Relaxed structures from a DFT study of anatase TiO2 with 1 Zr for Ti in 8 formula units; (001) film at -2% biaxial strain

They can include metastable forms, forms that only their symmetry keeps from distorting, and reference structures, such as a clean host or a free molecule. Many lattices were held, and may come from another functional. Learned potentials proposed many of the starting structures, and made any amorphous part.

A crystal, started in the anatase structure (Ti7ZrO16), relaxed in r2SCAN+rVV10 while clamped as a (001) film:
{"group": "P2", "cell": {"a": 5.268, "b": 5.268, "c": 10.002, "beta": 90.07}, "sites": [["O", "2e", 0.0007, 0.5107, 0.1996], ["O", "2e", 0.0008, 0.011, 0.286], ["O", "2e", 0.2507, 0.2616, 0.9567], ["O", "2e", 0.2509, 0.7601, 0.0433], ["O", "2e", 0.2592, 0.7494, 0.4439], ["O", "2e", 0.2604, 0.269, 0.5561], ["O", "2e", 0.4986, 0.5117, 0.7115], ["O", "2e", 0.4998, 0.0112, 0.8004], ["Ti", "1a", 0, 0.5107, 0], ["Ti", "1c", 0.5, 0.0108, 0], ["Ti", "1d", 0.5, 0.5099, 0.5], ["Ti", "2e", 0.252, 0.2634, 0.7576], ["Ti", "2e", 0.253, 0.7584, 0.2424], ["Zr", "1b", 0, 0.0098, 0.5]]}

A crystal, started in the anatase structure (16 O, 7 Ti and 1 Zr atoms), relaxed in r2SCAN+rVV10 while clamped as a (001) film:
24
Lattice="3.7253 3.7253 0 3.7253 -3.7253 0 -0.0036 -0.0041 -9.9929" pbc="T T T"
O 3.724 -1.94 -9.67
O 3.736 1.788 -9.67
O 3.729 -0.076 -8.124
O 3.73 3.649 -8.09
Ti 3.711 -1.93 -7.679
Ti 3.749 1.779 -7.678
O 1.867 1.786 -7.245
O 5.593 1.785 -7.218
O 3.657 -1.809 -5.665
O 3.803 1.669 -5.664
Zr 1.867 1.791 -5.107
Ti 5.593 1.791 -5.107
O 1.742 -0.145 -4.549
O 5.715 0.001 -4.55
O 1.871 1.791 -2.969
O 5.599 1.791 -2.996
Ti 1.862 -0.091 -2.536
Ti 5.604 -0.053 -2.536
O 3.733 -0.071 -2.124
O 3.733 3.652 -2.09
O 1.872 -0.078 -0.544
O 5.595 -0.066 -0.544
Ti 3.733 -0.071 -0.118
Ti 3.733 3.654 -0.103

A crystal, started in the anatase structure (Ti7ZrO16), relaxed in LDA while clamped as a (001) film:
{"group": "P2", "cell": {"a": 5.222, "b": 5.222, "c": 9.941, "beta": 91.03}, "sites": [["O", "2e", 0.0122, 0.5111, 0.1992], ["O", "2e", 0.0146, 0.0186, 0.287], ["O", "2e", 0.2484, 0.7274, 0.4427], ["O", "2e", 0.25, 0.2672, 0.9558], ["O", "2e", 0.2518, 0.7654, 0.0436], ["O", "2e", 0.2707, 0.2474, 0.5572], ["O", "2e", 0.4766, 0.5278, 0.7092], ["O", "2e", 0.495, 0.0184, 0.8007], ["Ti", "1a", 0, 0.5146, 0], ["Ti", "1c", 0.5, 0.0159, 0], ["Ti", "1d", 0.5, 0.4992, 0.5], ["Ti", "2e", 0.2442, 0.2676, 0.7568], ["Ti", "2e", 0.2609, 0.7624, 0.2426], ["Zr", "1b", 0, 0.9977, 0.5]]}

A crystal, started in the anatase structure (Ti7ZrO16), loosely relaxed in PBEsol while clamped as a (001) film:
{"group": "Cm", "cell": {"a": 7.44, "b": 7.44, "c": 10.031, "beta": 90.2}, "sites": [["O", "2a", 0.231, 0.5, 0.5532], ["O", "2a", 0.2422, 0.5, 0.9529], ["O", "2a", 0.2437, 0, 0.9527], ["O", "2a", 0.2502, 0, 0.5532], ["O", "2a", 0.4914, 0.5, 0.7099], ["O", "2a", 0.4914, 0, 0.7074], ["O", "2a", 0.4953, 0.5, 0.2837], ["O", "2a", 0.4978, 0, 0.2862], ["O", "4b", 0.2417, 0.25, 0.7977], ["O", "4b", 0.244, 0.249, 0.1959], ["O", "4b", 0.4876, 0.2404, 0.4403], ["O", "4b", 0.4932, 0.2492, 0.0407], ["Ti", "2a", 0.2394, 0.5, 0.7543], ["Ti", "2a", 0.2442, 0, 0.7541], ["Ti", "2a", 0.4907, 0, 0.4967], ["Ti", "4b", 0.2429, 0.2499, 0.9968], ["Ti", "4b", 0.494, 0.2476, 0.2394], ["Zr", "2a", 0.4905, 0.5, 0.4968]]}
